Relaxed surfaces of AgNb3 (Pm-3n)

Miller indices refer to the conventional cell with roughly a = 5.2 Å. A slab's termination, or an adsorbate's site, needn't be the most stable one. Unless it was free, the lattice is the bulk crystal's, which may come from another functional.

A (111) slab (16 Ag and 48 Nb atoms), relaxed in r2SCAN+rVV10:
64
Lattice="7.3656 0 0 0 12.7576 0 0 0 26.808" pbc="T T F"
Ag 7.359 0.003 7.521
Nb 4.343 0.586 8.361
Nb 2 2.303 8.367
Nb 4.666 3.442 8.357
Nb 0.676 6.995 8.359
Nb 5.745 8.701 8.353
Nb 0.989 9.868 8.365
Ag 0.001 4.271 8.765
Ag 3.681 10.611 8.762
Nb 2.668 7.93 9.643
Nb 1.883 0.087 9.661
Nb 6.343 1.587 9.668
Nb 2.846 4.716 9.652
Nb 5.543 6.484 9.654
Nb 6.496 11.085 9.659
Ag 3.678 2.121 10.617
Ag 0.006 8.509 10.619
Nb 0.921 2.693 11.071
Nb 5.538 4.248 11.057
Nb 0.903 5.841 11.059
Nb 4.598 9.046 11.056
Nb 1.868 10.617 11.072
Nb 4.586 12.204 11.07
Ag 0.004 -0.001 11.894
Ag 3.678 6.379 11.908
Nb 2.756 0.49 12.699
Nb 5.575 2.142 12.691
Nb 2.727 3.754 12.691
Nb 6.422 6.863 12.685
Nb 1.883 8.512 12.692
Nb 6.415 10.134 12.693
Ag 7.364 4.262 13.403
Ag 3.685 10.622 13.405
Nb 0.927 1.637 14.109
Nb 4.634 4.75 14.115
Nb 1.8 6.372 14.116
Nb 4.626 8.021 14.123
Nb 0.955 11.13 14.117
Nb 5.474 12.742 14.117
Ag 3.679 2.127 14.914
Ag 0.005 8.505 14.9
Nb 6.463 2.68 15.738
Nb 1.815 4.267 15.736
Nb 2.78 9.043 15.749
Nb 2.762 12.191 15.737
Nb 6.451 5.838 15.752
Nb 5.511 10.635 15.751
Ag 0.005 0.006 16.191
Ag 3.677 6.374 16.189
Nb 4.705 0.539 17.14
Nb 1.8 2.039 17.147
Nb 4.552 3.799 17.149
Nb 1.015 6.954 17.165
Nb 5.505 8.4 17.154
Nb 0.837 10.168 17.156
Ag 0.001 4.273 18.046
Ag 3.682 10.613 18.043
Nb 6.705 1.54 18.447
Nb 2.693 5.016 18.443
Nb 3.007 7.889 18.449
Nb 1.683 12.581 18.441
Nb 5.303 6.183 18.455
Nb 6.382 11.442 18.451
Ag 3.689 2.123 19.287

A (111) slab (8 Ag and 24 Nb atoms), relaxed in r2SCAN+rVV10 with the first 12 atoms held:
32
Lattice="7.3656 0 0 3.6828 6.3788 0 0 0 26.0563" pbc="T T F"
Ag 7.366 4.253 11.149
Nb 2.762 0.532 11.901
Nb 5.524 2.126 11.901
Nb 2.762 3.721 11.901
Ag 0 0 12.652
Nb 8.286 2.658 13.404
Nb 5.524 4.253 13.404
Nb 8.286 5.847 13.404
Ag 3.683 2.126 14.156
Nb 1.841 0 14.908
Nb 6.445 1.595 14.908
Nb 2.762 4.784 14.908
Nb 4.666 0.779 7.591
Nb 2.025 1.949 7.591
Nb 4.358 3.651 7.591
Ag 0 0 7.982
Nb 6.352 2.686 8.89
Nb 9.23 4.158 8.89
Nb 6.516 5.914 8.89
Ag 3.683 2.126 9.815
Nb 5.541 0.006 10.283
Nb 0.917 1.577 10.283
Nb 4.59 4.796 10.283
Ag 7.366 4.253 15.484
Nb 4.556 0.447 16.368
Nb 1.792 2.209 16.368
Nb 4.7 3.722 16.368
Ag 0 0 17.208
Nb 6.678 2.703 17.683
Nb 9.052 4.432 17.683
Nb 6.367 5.623 17.683
Ag 3.683 2.126 18.509

A (211) slab (10 Ag and 30 Nb atoms), relaxed in r2SCAN+rVV10:
40
Lattice="7.3656 0 0 0 9.021 0 0 0 24.3482" pbc="T T F"
Nb 2.669 3.929 7.672
Nb 4.697 8.439 7.672
Ag 7.305 2.863 7.874
Ag 0.061 7.373 7.874
Nb 1.989 0.54 8.047
Nb 5.377 5.051 8.047
Nb 4.431 2.259 8.547
Nb 2.934 6.769 8.547
Nb 6.414 0.7 9.473
Nb 0.951 5.21 9.473
Nb 1.872 2.227 9.983
Nb 5.493 6.738 9.983
Ag 3.655 4.497 10.208
Ag 3.711 9.007 10.208
Nb 6.403 3.757 10.521
Nb 0.963 8.267 10.521
Nb 4.624 2.238 11.621
Nb 2.741 6.748 11.621
Ag 0 1.504 12.174
Nb 1.745 3.759 12.174
Ag 0 6.014 12.174
Nb 5.62 8.269 12.174
Nb 2.741 0.769 12.727
Nb 4.624 5.28 12.727
Nb 6.403 3.761 13.827
Nb 0.963 8.271 13.827
Ag 3.655 3.021 14.14
Ag 3.711 7.531 14.14
Nb 5.493 0.78 14.366
Nb 1.872 5.29 14.366
Nb 0.951 2.307 14.875
Nb 6.414 6.818 14.875
Nb 2.934 0.748 15.801
Nb 4.431 5.259 15.801
Nb 5.377 2.467 16.301
Nb 1.989 6.977 16.301
Ag 0.061 0.144 16.474
Ag 7.305 4.655 16.474
Nb 2.669 3.589 16.677
Nb 4.697 8.099 16.677

A (110) slab (6 Ag and 18 Nb atoms, net moment 3.2 μB), relaxed in r2SCAN+rVV10 with the first 8 atoms held:
24
Lattice="5.2083 0 0 0 7.3656 0 0 0 24.9077" pbc="T T F"
Ag 2.604 0 11.073
Ag 0 3.683 11.073
Nb 2.604 4.604 11.994
Nb 0 6.445 11.994
Nb 1.302 1.841 12.914
Nb 3.906 1.841 12.914
Nb 0 4.604 13.835
Nb 2.604 6.445 13.835
Ag 2.604 3.772 7.359
Ag 0 7.276 7.359
Nb 2.604 0.814 8.388
Nb 0 2.869 8.388
Nb 1.302 5.524 9.305
Nb 3.906 5.524 9.305
Nb 0 0.952 10.088
Nb 2.604 2.73 10.088
Ag 0 0.047 14.687
Ag 2.604 3.635 14.687
Nb 2.604 0.952 15.842
Nb 0 2.731 15.842
Nb 1.302 5.524 16.446
Nb 3.906 5.524 16.446
Nb 0 0.712 17.364
Nb 2.604 2.971 17.364

A (210) slab (20 Ag and 60 Nb atoms, net moment 7.5 μB), relaxed in r2SCAN+rVV10:
80
Lattice="5.2083 0 0 0 23.2921 0 0 0 26.4261" pbc="T T F"
Ag 0 23.249 7.326
Nb 0 4.709 8.261
Nb 0 16.367 8.289
Ag 2.604 3.39 8.443
Ag 2.604 15.032 8.438
Nb 2.604 0.392 8.633
Nb 2.604 12.009 8.605
Nb 2.604 6.301 8.688
Nb 2.604 17.956 8.687
Nb 1.379 21.012 8.707
Nb 3.829 21.012 8.707
Nb 1.381 9.392 8.757
Nb 3.827 9.392 8.757
Nb 0 2.333 9.127
Nb 0 13.943 9.101
Ag 0 7.102 9.651
Ag 0 18.753 9.661
Nb 0 11.644 10.186
Nb 0 23.282 10.242
Nb 2.604 1.7 10.832
Nb 1.293 4.682 10.819
Nb 3.916 4.682 10.819
Nb 2.604 13.334 10.806
Nb 1.291 16.322 10.817
Nb 3.917 16.322 10.817
Nb 2.604 7.609 10.881
Nb 2.604 19.249 10.886
Ag 2.604 10.497 11.033
Ag 2.604 22.122 11.006
Nb 0 9.345 11.553
Nb 0 20.982 11.558
Ag 0 2.34 11.995
Ag 0 13.984 11.978
Nb 0 6.96 12.589
Nb 0 18.611 12.594
Nb 2.604 2.945 13.126
Nb 2.604 14.585 13.132
Ag 2.604 5.823 13.213
Nb 1.285 11.663 13.219
Nb 3.923 11.663 13.219
Ag 2.604 17.469 13.213
Nb 1.285 23.275 13.207
Nb 3.923 23.275 13.207
Nb 2.604 8.701 13.3
Nb 2.604 20.353 13.294
Nb 0 4.686 13.837
Nb 0 16.327 13.832
Ag 0 9.306 14.431
Ag 0 20.954 14.448
Nb 0 2.301 14.874
Nb 0 13.956 14.868
Ag 2.604 1.149 15.393
Ag 2.604 12.816 15.42
Nb 2.604 4.037 15.545
Nb 2.604 15.689 15.54
Nb 1.293 6.964 15.607
Nb 3.916 6.964 15.607
Nb 2.604 9.947 15.594
Nb 1.291 18.616 15.609
Nb 3.917 18.616 15.609
Nb 2.604 21.605 15.621
Nb 0 0.002 16.24
Nb 0 11.656 16.184
Ag 0 4.545 16.776
Ag 0 16.185 16.765
Nb 0 9.313 17.299
Nb 0 20.995 17.325
Nb 1.381 2.254 17.669
Nb 3.827 2.254 17.669
Nb 2.604 5.345 17.738
Nb 1.379 13.926 17.719
Nb 3.829 13.926 17.719
Nb 2.604 16.982 17.739
Nb 2.604 11.254 17.793
Nb 2.604 22.929 17.821
Ag 2.604 8.256 17.983
Ag 2.604 19.906 17.988
Nb 0 18.571 18.137
Nb 0 6.937 18.166
Ag 0 11.689 19.1

A (100) slab (4 Ag and 12 Nb atoms, net moment 1.5 μB), relaxed in r2SCAN+rVV10 with the first 8 atoms held:
16
Lattice="5.2083 0 0 0 5.2083 0 0 0 23.8945" pbc="T T F"
Nb 0 2.604 9.994
Nb 1.302 0 11.296
Nb 3.906 0 11.296
Ag 2.604 2.604 11.296
Nb 0 2.604 12.598
Ag 0 0 13.9
Nb 2.604 1.302 13.9
Nb 2.604 3.906 13.9
Nb 0 2.604 7.542
Ag 0 0 8.577
Nb 2.604 1.366 8.749
Nb 2.604 3.843 8.749
Nb 0 2.604 15.338
Nb 1.254 0 16.325
Nb 3.954 0 16.325
Ag 2.604 2.604 16.581

A (221) slab (24 Ag and 72 Nb atoms), relaxed in r2SCAN+rVV10:
96
Lattice="11.6461 0 0 -4.6584 13.9753 0 0 0 25.1966" pbc="T T F"
Ag 1.22 0.471 7.464
Nb 5.71 12.877 7.644
Nb 8.093 5.954 7.676
Nb 8.136 0.526 8.098
Nb 5.798 7.508 8.107
Ag 2.541 4.641 8.262
Ag 0.189 11.604 8.257
Nb 5.598 4.68 8.396
Nb 3.237 11.649 8.412
Nb -0.401 4.495 8.458
Nb -2.769 11.526 8.455
Nb 10.412 1.546 8.829
Nb 8.099 8.536 8.835
Ag 5.874 1.96 9.006
Ag 3.518 8.918 8.999
Nb 8.25 3.837 9.122
Nb 5.9 10.8 9.127
Nb 3.556 0.364 9.249
Nb 1.153 7.346 9.236
Nb 1.139 2.372 9.611
Nb -1.194 9.309 9.57
Nb -1.686 6.227 9.857
Nb -4.063 13.171 9.937
Nb 4.18 6.177 9.995
Nb 1.834 13.169 9.981
Ag 7.067 6.225 10.243
Ag 4.719 13.207 10.232
Nb 3.525 3.054 10.461
Nb 1.182 10.035 10.464
Nb -1.207 12.274 10.745
Nb 8.14 1.738 10.779
Nb 1.126 5.305 10.755
Nb 5.806 8.72 10.784
Ag 10.452 3.517 10.95
Ag 8.127 10.481 10.943
Nb 3.525 10.841 11.238
Nb 5.861 3.864 11.251
Nb 2.911 7.779 11.644
Nb 5.243 0.78 11.65
Nb 11.134 0.85 11.713
Nb 8.821 7.834 11.722
Ag 2.335 0.768 11.766
Ag 0.013 7.755 11.775
Nb 8.161 4.638 12.214
Nb 5.828 11.622 12.205
Nb 1.207 3.287 12.508
Nb -1.13 10.269 12.495
Ag 3.493 5.052 12.602
Ag 1.165 12.029 12.595
Nb 5.788 6.812 12.701
Nb 3.451 13.794 12.689
Nb -1.17 5.458 12.991
Nb -3.502 12.443 12.982
Ag 6.982 2.337 13.43
Ag 4.646 9.326 13.422
Nb 4.074 2.326 13.546
Nb 9.829 2.256 13.484
Nb 7.483 9.247 13.475
Nb 1.747 9.302 13.553
Nb -1.202 13.217 13.946
Nb 1.133 6.24 13.959
Ag 5.853 13.564 14.247
Ag 8.177 6.599 14.253
Nb 1.176 1.367 14.417
Nb -1.148 8.361 14.413
Nb 3.533 11.775 14.441
Nb 5.865 4.807 14.452
Nb 5.792 0.051 14.736
Nb 3.476 7.046 14.733
Ag -0.061 3.874 14.964
Ag -2.409 10.856 14.953
Nb 2.824 3.912 15.216
Nb 0.478 10.904 15.202
Nb 8.721 3.91 15.259
Nb 6.345 10.854 15.339
Nb 8.178 0.733 15.586
Nb 5.852 7.772 15.626
Nb 5.76 2.742 15.948
Nb 3.506 9.735 15.96
Nb -1.242 6.281 16.07
Nb -3.591 13.244 16.074
Ag 3.442 1.146 16.191
Ag 1.14 8.163 16.198
Nb 10.551 1.559 16.368
Nb 8.206 8.545 16.361
Nb 7.427 5.555 16.741
Nb 5.059 12.586 16.738
Nb 1.421 5.432 16.785
Nb -0.94 12.401 16.8
Ag 4.47 5.476 16.94
Ag 2.118 12.44 16.934
Nb 1.181 2.579 17.099
Nb -1.14 9.573 17.09
Nb -3.435 11.127 17.52
Nb -1.052 4.204 17.552
Ag 8.096 2.635 17.732

A (321) slab (16 Ag and 48 Nb atoms), relaxed in r2SCAN+rVV10 with the first 24 atoms held:
64
Lattice="9.021 0 0 3.007 11.2512 0 0 0 25.9158" pbc="T T F"
Nb 8.269 5.023 11.218
Nb 6.766 7.836 11.218
Nb 2.255 1.205 11.566
Nb 3.759 6.831 11.566
Ag 4.511 9.644 11.566
Ag 9.021 9.644 11.566
Nb 8.269 0.201 11.914
Nb 6.766 3.014 11.914
Nb 5.262 1.005 12.61
Nb 3.759 3.817 12.61
Nb 0.752 2.813 12.958
Ag 1.504 5.626 12.958
Ag 6.014 5.626 12.958
Nb 2.255 8.438 12.958
Nb 8.269 7.434 13.306
Nb 6.766 10.247 13.306
Nb 5.262 8.237 14.002
Nb 3.759 11.05 14.002
Ag 3.007 1.607 14.35
Ag 7.518 1.607 14.35
Nb 8.269 4.42 14.35
Nb 9.773 10.046 14.35
Nb 5.262 3.416 14.698
Nb 3.759 6.228 14.698
Ag 10.439 10.359 7.499
Nb 8.474 1.95 7.654
Nb 4.979 1.134 7.892
Nb 3.944 3.783 7.993
Nb 9.576 4.445 8.49
Nb 2.248 1.916 8.59
Ag 7.378 6.277 8.725
Ag 2.919 6.412 8.723
Nb 6.76 3.38 8.837
Nb 8.276 8.95 8.977
Nb 5.158 8.238 9.242
Nb 3.75 11.081 9.197
Nb 6.729 0.599 9.755
Nb 11.3 9.008 9.928
Nb 6.793 10.806 10.034
Nb 5.21 5.155 10.151
Ag 4.511 2.361 10.321
Ag 8.996 2.382 10.311
Nb 2.241 4.158 10.447
Nb 9.753 7.018 10.451
Nb 2.253 4.209 15.439
Nb 9.775 7.094 15.476
Ag 3.039 8.856 15.602
Ag 7.5 8.89 15.597
Nb 5.206 0.435 15.808
Nb 6.789 6.095 15.762
Nb 0.759 2.235 16.059
Nb 5.285 10.709 16.237
Nb 8.375 0.163 16.681
Nb 6.882 3.077 16.66
Nb 3.742 2.21 16.939
Nb 5.246 7.869 17.088
Ag 9.112 4.85 17.185
Ag 4.611 4.946 17.182
Nb 9.784 9.326 17.324
Nb 2.436 6.801 17.421
Nb 8.091 7.463 17.927
Nb 7.013 10.024 18.056
Nb 3.553 9.338 18.254
Ag 6.165 0.787 18.431

A (310) slab (14 Ag and 42 Nb atoms, net moment 4.1 μB), relaxed in r2SCAN+rVV10 with the first 20 atoms held:
56
Lattice="5.2083 0 0 0 16.47 0 0 0 25.8973" pbc="T T F"
Ag 0 1.647 11.096
Ag 2.604 9.882 11.096
Nb 0 8.647 11.508
Nb 2.604 12.764 11.508
Nb 1.302 15.647 11.919
Nb 3.906 15.647 11.919
Nb 2.604 2.059 12.331
Nb 0 6.176 12.331
Ag 2.604 4.941 12.743
Ag 0 13.176 12.743
Nb 0 3.706 13.155
Nb 2.604 7.823 13.155
Nb 1.302 10.706 13.566
Nb 3.906 10.706 13.566
Nb 0 1.235 13.978
Nb 2.604 13.588 13.978
Ag 2.604 0 14.39
Ag 0 8.235 14.39
Nb 2.604 2.882 14.802
Nb 0 15.235 14.802
Nb 2.604 0.377 7.533
Ag 2.604 3.228 7.732
Nb 0 4.555 7.745
Ag 0 11.529 7.701
Nb 0 1.967 8.22
Nb 2.604 6.079 8.293
Nb 1.388 9.096 8.702
Nb 3.821 9.096 8.702
Nb 2.604 11.796 9.051
Nb 0 16.108 9.112
Ag 2.604 14.723 9.327
Ag 0 6.719 9.396
Nb 2.604 1.199 9.81
Nb 0 13.579 9.944
Nb 1.28 4.15 10.236
Nb 3.928 4.15 10.236
Nb 0 11.129 10.574
Nb 2.604 7.022 10.656
Nb 1.289 5.761 15.26
Nb 3.92 5.761 15.26
Nb 2.604 8.713 15.681
Nb 0 12.784 15.679
Ag 2.604 11.548 15.9
Ag 0 3.19 16.091
Nb 0 10.271 16.497
Nb 2.604 14.442 16.535
Nb 1.36 0.799 16.74
Nb 3.849 0.799 16.74
Nb 2.604 3.832 17.147
Nb 0 7.875 17.281
Nb 0 5.372 17.755
Ag 2.604 6.705 17.793
Ag 0 14.905 17.756
Nb 2.604 9.722 18.06
Nb 1.355 12.346 18.252
Nb 3.853 12.346 18.252
